Relaxed surfaces of Mg2SiIr3 (P63/mmc)

Miller indices refer to the conventional cell with roughly a = 5.2 Å, c = 8.1 Å. A slab's termination, or an adsorbate's site, needn't be the most stable one. Unless it was free, the lattice is the bulk crystal's, which may come from another functional.

A (0001) slab (24 Ir, 16 Mg and 8 Si atoms), relaxed in r2SCAN:
48
Lattice="5.3627 0 0 0 9.2885 0 0 0 29.1093" pbc="T T F"
Si 0 0.02 7.279
Mg 2.681 1.381 7.712
Mg 0 6.079 7.815
Ir 0 1.692 8.935
Ir 1.394 3.831 9.02
Ir 3.969 3.831 9.02
Ir 1.38 8.431 8.97
Ir 3.983 8.431 8.97
Ir 2.681 6.216 9.086
Mg 2.681 1.503 10.364
Mg 0 6.179 10.427
Si 0 0.028 10.772
Si 2.681 4.629 10.904
Mg 0 3.151 11.299
Mg 2.681 7.737 11.337
Ir 1.376 0.795 12.67
Ir 3.987 0.795 12.67
Ir 2.681 3.034 12.731
Ir 0 7.692 12.704
Ir 1.324 5.464 12.754
Ir 4.039 5.464 12.754
Mg 0 3.117 14.03
Mg 2.681 7.756 14.033
Si 0 0.04 14.523
Si 2.681 4.604 14.586
Mg 2.681 1.527 15.08
Mg 0 6.177 15.076
Ir 0 1.61 16.378
Ir 1.306 3.849 16.439
Ir 4.057 3.849 16.439
Ir 2.681 6.24 16.406
Ir 1.358 8.469 16.355
Ir 4.005 8.469 16.355
Mg 2.681 1.493 17.811
Mg 0 6.196 17.772
Si 0 0.015 18.205
Si 2.681 4.616 18.337
Mg 0 3.141 18.745
Mg 2.681 7.753 18.683
Ir 0 7.717 20.024
Ir 1.288 0.813 20.09
Ir 4.075 0.813 20.09
Ir 1.301 5.501 20.14
Ir 4.062 5.501 20.14
Ir 2.681 2.952 20.175
Mg 2.681 7.854 21.294
Mg 0 3.263 21.398
Si 2.681 4.624 21.83

A (10-13) slab (30 Ir, 20 Mg and 10 Si atoms), relaxed in r2SCAN with the first 20 atoms held:
60
Lattice="5.3627 0 0 2.6814 15.7735 0 0 0 25.0048" pbc="T T F"
Mg 2.681 10.539 10.507
Ir 3.985 13.24 10.597
Ir 6.74 13.24 10.597
Mg 2.681 0.13 10.708
Ir 5.363 4.005 11.313
Si 2.681 7.569 11.514
Ir 5.363 11.133 11.716
Mg 2.681 15.008 12.321
Ir 1.378 1.898 12.432
Ir 3.985 1.898 12.432
Mg 2.681 4.598 12.522
Si 5.363 13.405 12.603
Mg 5.363 6.437 12.684
Ir 4.059 9.138 12.775
Ir 6.667 9.138 12.775
Mg 2.681 11.801 12.885
Ir 5.363 15.676 13.49
Si 5.363 3.467 13.692
Ir 2.681 7.031 13.893
Mg 5.363 10.905 14.499
Si 5.363 0.145 7.239
Ir 2.681 3.672 7.569
Mg 5.363 7.413 8.028
Ir 4.066 10.083 8.201
Ir 6.66 10.083 8.201
Mg 2.681 12.439 8.231
Mg 5.363 3.97 8.444
Si 2.681 5.778 8.367
Mg 5.363 14.689 8.361
Ir 1.414 1.56 8.456
Ir 3.949 1.56 8.456
Ir 2.681 8.086 9.01
Si 5.363 11.636 9.391
Ir 2.681 15.147 9.457
Mg 2.681 3.383 10.157
Ir 1.261 6.053 10.266
Ir 4.102 6.053 10.266
Si 5.363 1.689 10.425
Mg 5.363 8.708 10.373
Mg 5.363 0.621 14.692
Si 2.681 9.257 14.746
Ir 3.979 13.532 14.666
Ir 6.746 13.532 14.666
Mg 2.681 2.352 14.839
Ir 1.421 4.998 14.949
Ir 3.942 4.998 14.949
Mg 5.363 7.782 15.018
Si 5.363 15.216 15.786
Ir 2.681 11.805 16.14
Ir 5.363 3.029 16.252
Ir 4.053 9.642 16.605
Ir 6.673 9.642 16.605
Si 5.363 5.396 16.834
Mg 2.681 7.136 16.788
Mg 5.363 12.253 16.853
Ir 1.39 1.006 16.998
Ir 3.973 1.006 16.998
Mg 2.681 14.434 17.016
Mg 2.681 3.682 17.184
Ir 5.363 7.542 17.561

A (10-13) slab (60 Ir, 40 Mg and 20 Si atoms), relaxed in r2SCAN:
120
Lattice="10.7254 0 0 2.6814 15.7735 0 0 0 25.2062" pbc="T T F"
Si 10.72 0.17 7.223
Ir 2.76 3.587 7.58
Ir 7.969 3.597 7.601
Mg 5.364 7.357 8.017
Mg 10.722 7.392 8.029
Ir 4.08 10.053 8.219
Ir 6.66 10.058 8.227
Ir 9.432 10.056 8.231
Ir 12.012 10.056 8.224
Mg 8.047 12.411 8.218
Si 2.697 5.707 8.347
Mg 2.685 12.392 8.275
Mg 5.363 14.679 8.33
Mg 10.734 14.681 8.33
Ir 1.453 1.524 8.447
Mg 10.725 3.919 8.432
Si 8.025 5.717 8.365
Ir 9.27 1.527 8.453
Mg 5.361 3.977 8.471
Ir 4.035 1.473 8.606
Ir 6.69 1.479 8.609
Ir 2.688 8.042 8.95
Ir 8.039 8.042 8.984
Ir 8.05 15.065 9.157
Ir 2.685 15.117 9.437
Si 5.368 11.58 9.466
Si 10.722 11.577 9.472
Mg 2.713 3.333 10.154
Mg 8.011 3.341 10.176
Ir 1.254 6.019 10.223
Ir 4.103 6.026 10.25
Ir 6.62 6.033 10.272
Ir 9.46 6.02 10.253
Si 10.727 1.678 10.384
Mg 5.38 8.696 10.365
Mg 10.707 8.691 10.376
Si 5.361 1.813 10.521
Mg 2.682 10.469 10.53
Mg 8.045 10.455 10.534
Ir 6.722 13.299 10.507
Ir 9.372 13.303 10.505
Ir 4.034 13.268 10.55
Ir 12.059 13.264 10.555
Mg 2.655 0.171 10.676
Mg 8.074 0.171 10.675
Ir 10.738 3.983 11.291
Ir 5.347 4.028 11.419
Si 2.674 7.589 11.404
Si 8.047 7.561 11.473
Ir 5.411 11.166 11.811
Ir 10.675 11.163 11.815
Mg 2.682 14.959 12.314
Mg 8.047 14.984 12.28
Ir 1.379 1.912 12.423
Ir 9.342 1.922 12.42
Ir 3.973 1.89 12.481
Ir 6.76 1.904 12.475
Mg 2.678 4.597 12.494
Mg 8.042 4.658 12.506
Si 5.363 13.405 12.603
Si 10.725 13.405 12.603
Mg 5.366 6.439 12.712
Mg 10.727 6.377 12.701
Ir 4.071 9.146 12.725
Ir 12.01 9.132 12.732
Ir 6.665 9.124 12.783
Ir 9.427 9.114 12.786
Mg 2.678 11.825 12.927
Mg 8.043 11.85 12.892
Ir 5.315 15.643 13.395
Ir 10.776 15.646 13.392
Si 10.723 3.474 13.733
Si 5.371 3.447 13.802
Ir 2.697 7.007 13.787
Ir 8.032 7.052 13.915
Mg 5.389 10.865 14.53
Mg 10.695 10.864 14.532
Mg 5.362 0.566 14.677
Mg 10.725 0.581 14.672
Si 2.683 9.223 14.685
Ir 4.003 13.51 14.699
Ir 6.691 13.541 14.656
Ir 9.391 13.545 14.651
Ir 12.079 13.506 14.701
Mg 2.664 2.34 14.842
Mg 8.063 2.345 14.83
Si 8.042 9.358 14.822
Ir 1.425 5.003 14.935
Ir 3.941 5.01 14.956
Ir 6.79 5.016 14.984
Ir 9.31 5.016 14.953
Mg 10.759 7.694 15.03
Mg 5.331 7.702 15.052
Si 5.357 15.229 15.74
Si 10.729 15.232 15.734
Ir 8.041 11.692 15.769
Ir 2.675 11.744 16.049
Ir 10.731 2.993 16.222
Ir 5.356 2.993 16.257
Ir 4.009 9.562 16.601
Ir 12.08 9.556 16.597
Mg 2.683 7.059 16.735
Si 10.745 5.319 16.841
Mg 8.044 7.116 16.775
Ir 6.591 9.511 16.759
Ir 9.499 9.508 16.753
Si 5.348 5.329 16.859
Mg 5.363 12.13 16.876
Mg 10.717 12.128 16.876
Mg 8.04 14.417 16.931
Ir 1.384 0.978 16.98
Ir 3.964 0.982 16.988
Ir 6.757 0.98 16.983
Ir 9.338 0.98 16.975
Mg 2.679 14.398 16.988
Mg 8.047 3.644 17.177
Mg 2.68 3.679 17.19
Ir 5.284 7.448 17.626
Ir 10.801 7.438 17.605
Si 8.049 10.866 17.983
